Relaxed structures: Fm-3m LaTe(100) on F-43m CdS(110)

6 cells of LaTe(100) on 5 of CdS(110), with [01-3] along [1-11]; the film is strained by +1.4% and −4.4% in the plane and +0.6% along its normal. The learned potential PET-MAD placed the film on the substrate, for up to three pairs of terminations. DFT then relaxed up to 6 Å on each side of the interface, with the rest of the substrate held and the rest of the film rigid, and the same atoms of each slab alone.

The interface (55 Cd, 24 La, 55 S and 24 Te atoms), relaxed in r2SCAN+rVV10:
158
Lattice="-8.2902 5.862 0 -4.1451 -11.7241 0 0 0 48" pbc="T T F"
S -6.21 -10.134 7.067
S -10.355 -4.272 7.067
S -6.21 -4.272 7.067
S -2.065 -4.272 7.067
S -6.21 1.59 7.067
Cd -4.138 -11.281 7.716
Cd -8.283 -5.42 7.716
Cd -4.138 -5.42 7.716
Cd -8.283 0.443 7.716
Cd -4.138 0.443 7.716
Cd -6.213 -8.759 9.165
Cd -10.358 -2.898 9.165
Cd -6.213 -2.898 9.165
Cd -2.067 -2.898 9.165
Cd -6.213 2.964 9.165
S -8.285 -7.306 9.334
S -4.14 -7.306 9.334
S -8.285 -1.444 9.334
S -4.14 -1.444 9.334
S -8.285 4.418 9.334
S -6.214 -10.213 11.305
S -10.359 -4.351 11.305
S -6.214 -4.351 11.305
S -2.069 -4.351 11.305
S -6.214 1.511 11.305
Cd -4.142 -11.676 11.399
Cd -8.287 -5.814 11.399
Cd -4.142 -5.814 11.399
Cd -8.287 0.048 11.399
Cd -4.142 0.048 11.399
Cd -6.218 -8.793 13.409
S -8.29 -7.328 13.409
S -4.145 -7.328 13.409
Cd -10.363 -2.931 13.409
Cd -6.218 -2.931 13.409
Cd -2.072 -2.931 13.409
S -8.29 -1.466 13.409
S -4.145 -1.466 13.409
Cd -6.218 2.931 13.409
S -8.29 4.396 13.409
Cd -8.29 -5.862 15.482
Cd -4.145 -5.862 15.482
S -10.363 -4.396 15.482
S -6.218 -4.397 15.482
S -2.072 -4.396 15.482
Cd -8.29 0 15.482
Cd -4.145 0 15.482
Cd 0 0 15.482
S -6.218 1.466 15.482
S -2.072 1.465 15.482
Cd -6.218 -8.793 17.554
S -8.29 -7.328 17.554
S -4.145 -7.328 17.554
Cd -10.363 -2.931 17.554
Cd -6.218 -2.931 17.554
Cd -2.072 -2.931 17.554
S -8.29 -1.466 17.554
S -4.145 -1.466 17.554
Cd -6.218 2.931 17.554
S -8.29 4.396 17.554
Cd -8.29 -5.862 19.627
Cd -4.145 -5.862 19.627
S -10.363 -4.396 19.627
S -6.218 -4.397 19.627
S -2.072 -4.396 19.627
Cd -8.29 0 19.627
Cd -4.145 0 19.627
Cd 0 0 19.627
S -6.218 1.466 19.627
S -2.072 1.465 19.627
Cd -6.218 -8.793 21.7
S -8.29 -7.328 21.7
S -4.145 -7.328 21.7
Cd -10.363 -2.931 21.7
Cd -6.218 -2.931 21.7
Cd -2.072 -2.931 21.7
S -8.29 -1.466 21.7
S -4.145 -1.466 21.7
Cd -6.218 2.931 21.7
S -8.29 4.396 21.7
Cd -4.162 -5.672 23.572
Cd -8.314 -5.818 23.702
S -1.934 -4.499 23.706
S -6.271 -4.347 23.73
S -6.241 -10.22 23.806
S -10.398 -4.381 23.807
Cd -4.138 0.031 23.756
Cd -0.065 -0.001 23.783
Cd -8.142 -0.127 23.88
S -6.204 1.528 23.927
S -4.251 -7.255 25.472
S -4.072 -1.68 25.631
Cd -10.382 -2.704 25.668
S -8.22 -7.171 25.768
Cd -1.897 -3.11 25.777
Cd -6.268 -8.756 25.928
Cd -6.167 -3.169 25.93
Cd -6.178 3.155 25.937
S -8.351 4.509 25.925
S -8.133 -1.493 26.106
Cd -5.833 -0.352 27.469
Cd -3.787 -5.977 27.601
Cd -11.837 -5.634 27.992
S -5.898 -4.625 27.975
S -1.715 -4.488 27.97
Cd -2.8 -1.001 27.956
S -6.123 -10.032 28.101
Cd -8.598 -6.12 28.125
S -10.91 -2.439 28.201
S -5.717 2.872 28.449
La -8.751 -0.951 29.139
La -4.34 1.013 30.007
La -4.364 -9.143 30.21
La -2.385 -3.142 30.451
La -10.462 -7.076 30.556
La -6.566 -4.935 30.616
Te -5.452 -1.949 31.011
Te -3.435 -6.094 31.089
Te -7.654 1.569 31.132
Te -7.322 -7.968 31.176
Te -9.52 -3.87 31.152
Te -1.222 -0.275 31.184
Te -4.356 -8.957 34.222
Te -10.57 -7.004 34.171
Te -6.42 -5.018 34.201
Te -2.316 -3.088 34.168
La -5.42 -2.066 34.246
Te -4.357 0.844 34.224
La -7.449 -7.962 34.334
La -3.316 -6.028 34.304
La -9.537 -4.056 34.297
Te -8.52 -1.132 34.331
La -1.249 -0.164 34.325
La -7.49 1.785 34.277
Te -7.472 -7.958 37.47
Te -3.327 -6.004 37.47
Te -9.544 -4.05 37.47
Te -5.399 -2.096 37.47
Te -1.254 -0.142 37.47
Te -7.472 1.812 37.47
La -4.361 -8.937 37.649
La -10.578 -6.983 37.649
La -6.433 -5.029 37.649
La -2.288 -3.075 37.649
La -8.506 -1.121 37.649
La -4.361 0.833 37.649
La -7.469 -7.954 40.557
La -3.324 -6 40.557
La -9.542 -4.046 40.557
La -5.397 -2.092 40.557
La -1.252 -0.138 40.557
La -7.469 1.816 40.557
Te -4.361 -8.931 41.008
Te -10.578 -6.977 41.008
Te -6.433 -5.023 41.008
Te -2.288 -3.069 41.008
Te -8.506 -1.115 41.008
Te -4.361 0.839 41.008

The strained slab of Fm-3m LaTe(100) alone (24 La and 24 Te atoms), relaxed in r2SCAN+rVV10:
48
Lattice="-8.2902 5.862 0 -4.1451 -11.7241 0 0 0 24" pbc="T T F"
Te -7.374 -7.894 6.826
Te -3.229 -5.94 6.826
Te -9.447 -3.986 6.826
Te -5.302 -2.032 6.826
Te -1.157 -0.078 6.826
Te -7.374 1.876 6.826
La -4.265 -8.871 7.336
La -10.483 -6.917 7.336
La -6.338 -4.963 7.336
La -2.193 -3.009 7.336
La -8.411 -1.055 7.336
La -4.265 0.899 7.336
La -7.374 -7.895 10.157
La -3.229 -5.941 10.157
La -9.447 -3.987 10.157
La -5.302 -2.033 10.157
La -1.157 -0.079 10.157
La -7.374 1.875 10.157
Te -4.266 -8.872 10.488
Te -10.483 -6.918 10.488
Te -6.338 -4.964 10.488
Te -2.193 -3.01 10.488
Te -8.411 -1.056 10.488
Te -4.266 0.898 10.488
Te -7.378 -7.894 13.538
Te -3.233 -5.941 13.538
Te -9.45 -3.986 13.538
Te -5.306 -2.032 13.538
Te -1.16 -0.078 13.538
Te -7.378 1.876 13.538
La -4.267 -8.873 13.718
La -10.485 -6.919 13.718
La -6.34 -4.965 13.718
La -2.195 -3.011 13.718
La -8.412 -1.057 13.718
La -4.267 0.897 13.718
La -7.376 -7.89 16.626
La -3.231 -5.936 16.626
La -9.448 -3.982 16.626
La -5.303 -2.028 16.626
La -1.158 -0.074 16.626
La -7.376 1.88 16.626
Te -4.267 -8.868 17.077
Te -10.485 -6.914 17.077
Te -6.34 -4.96 17.077
Te -2.195 -3.006 17.077
Te -8.412 -1.052 17.077
Te -4.267 0.902 17.077
